Relaxed surfaces of Zr5Sb3N (P63/mcm)

Miller indices refer to the conventional cell with roughly a = 8.3 Å, c = 5.7 Å. A slab's termination, or an adsorbate's site, needn't be the most stable one. Unless it was free, the lattice is the bulk crystal's, which may come from another functional.

A (11-22) slab (8 N, 24 Sb and 40 Zr atoms), relaxed in RPBE:
72
Lattice="10.2971 0 0 0 14.62 0 0 0 23.7396" pbc="T T F"
Sb 6.923 0 7.381
Sb 5.908 4.359 7.581
Sb 5.908 10.261 7.581
Sb 0.202 4.299 7.891
Sb 0.202 10.321 7.891
Zr 1.937 1.618 8.101
Zr 1.937 13.002 8.101
Zr 8.185 2.581 8.174
Zr 8.185 12.039 8.174
N 3.366 0 8.337
Zr 3.104 4.684 8.274
Zr 3.104 9.936 8.274
Zr 6.516 7.31 8.525
Sb 9.852 0 8.684
Zr 0.447 7.31 8.672
N 8.527 7.31 8.697
Zr 4.967 1.573 9.04
Zr 4.967 13.047 9.04
Sb 3.41 7.31 9.506
Zr 8.72 5.639 10.196
Zr 8.72 8.981 10.196
Zr 10.188 2.479 10.527
Sb 2.806 2.965 10.541
Sb 2.806 11.655 10.541
Zr 10.188 12.141 10.527
Zr 5.099 4.921 10.558
Zr 5.099 9.699 10.558
Zr 2.693 0 10.72
N 5.03 0 10.671
Zr 7.47 0 10.753
N 0.012 7.31 10.787
Sb 7.256 2.972 10.88
Sb 7.256 11.648 10.88
Zr 1.617 5.718 11.413
Zr 1.617 8.902 11.413
Sb 6.629 7.31 11.556
Sb 0.045 0 12.183
Zr 5.056 1.592 12.327
Zr 5.056 13.028 12.327
Sb 9.714 4.338 12.859
Sb 9.714 10.282 12.859
N 6.661 0 12.953
Zr 3.981 7.31 13.019
Zr 9.501 7.31 12.987
N 1.644 7.31 13.069
Zr 1.575 2.389 13.181
Sb 3.868 4.345 13.199
Zr 6.783 4.831 13.213
Zr 6.783 9.789 13.213
Sb 3.868 10.275 13.199
Zr 1.575 12.231 13.181
Zr 8.251 1.671 13.544
Zr 8.251 12.949 13.544
Sb 3.263 0 14.233
Zr 1.707 5.737 14.7
Zr 1.707 8.883 14.7
N 8.444 0 15.042
Zr 6.227 0 15.068
Sb 7.119 7.31 15.055
Zr 0.158 0 15.215
N 3.308 7.31 15.403
Zr 3.57 2.626 15.466
Zr 3.57 11.994 15.466
Zr 8.786 4.729 15.566
Zr 4.737 5.692 15.639
Zr 4.737 8.928 15.639
Zr 8.786 9.891 15.566
Sb 6.472 3.011 15.849
Sb 6.472 11.609 15.849
Sb 0.765 2.951 16.159
Sb 0.765 11.669 16.159
Sb 10.048 7.31 16.358

A (11-22) slab with H added as an adsorbate (1 H, 8 N, 24 Sb and 40 Zr atoms), relaxed in RPBE with the first 36 atoms held:
73
Lattice="10.2971 0 0 0 14.62 0 0 0 23.7396" pbc="T T F"
Sb 6.923 0 6.131
Sb 5.908 4.359 6.331
Sb 5.908 10.261 6.331
Sb 0.202 4.299 6.641
Sb 0.202 10.321 6.641
Zr 1.937 1.618 6.851
Zr 8.185 2.581 6.924
Zr 8.185 12.039 6.924
Zr 1.937 13.002 6.851
Zr 3.104 4.684 7.024
Zr 3.104 9.936 7.024
N 3.366 0 7.087
Zr 6.516 7.31 7.275
Sb 9.852 0 7.434
Zr 0.447 7.31 7.422
N 8.527 7.31 7.447
Zr 4.967 1.573 7.79
Zr 4.967 13.047 7.79
Sb 3.41 7.31 8.256
Zr 8.72 5.639 8.946
Zr 8.72 8.981 8.946
Zr 10.188 2.479 9.277
Sb 2.806 2.965 9.291
Zr 5.099 4.921 9.308
Zr 5.099 9.699 9.308
Sb 2.806 11.655 9.291
Zr 10.188 12.141 9.277
N 5.03 0 9.421
Zr 2.693 0 9.47
Zr 7.47 0 9.503
N 0.012 7.31 9.537
Sb 7.256 2.972 9.63
Sb 7.256 11.648 9.63
Zr 1.617 5.718 10.163
Zr 1.617 8.902 10.163
Sb 6.629 7.31 10.306
Sb 0.041 0.007 10.934
Zr 5.047 1.596 11.073
Zr 5.065 13.033 11.091
Sb 9.71 4.337 11.608
Sb 9.72 10.281 11.618
Zr 3.975 7.313 11.741
Zr 9.504 7.313 11.738
N 6.66 14.612 11.705
N 1.621 7.34 11.828
Zr 1.569 2.394 11.941
Sb 3.864 4.354 11.945
Zr 6.789 9.776 11.942
Sb 3.872 10.283 11.928
Zr 1.584 12.236 11.915
Zr 6.781 4.823 11.96
Zr 8.225 1.675 12.271
Zr 8.286 12.939 12.336
Sb 3.255 14.617 12.999
Zr 1.698 5.75 13.435
Zr 1.737 8.889 13.5
Zr 6.229 0 13.822
N 8.43 0.026 13.803
Sb 7.121 7.28 13.804
Zr 0.15 0.076 13.962
N 3.322 7.297 14.109
Zr 3.587 2.636 14.209
Zr 8.803 4.726 14.319
Zr 8.686 9.839 14.308
Zr 3.465 11.933 14.251
Zr 4.743 5.712 14.379
Zr 4.753 8.965 14.38
Sb 6.414 11.63 14.54
Sb 6.479 3.021 14.619
Sb 0.536 11.782 14.806
Sb 0.813 3.007 14.936
H 3.119 10.015 15.033
Sb 10.069 7.314 15.12
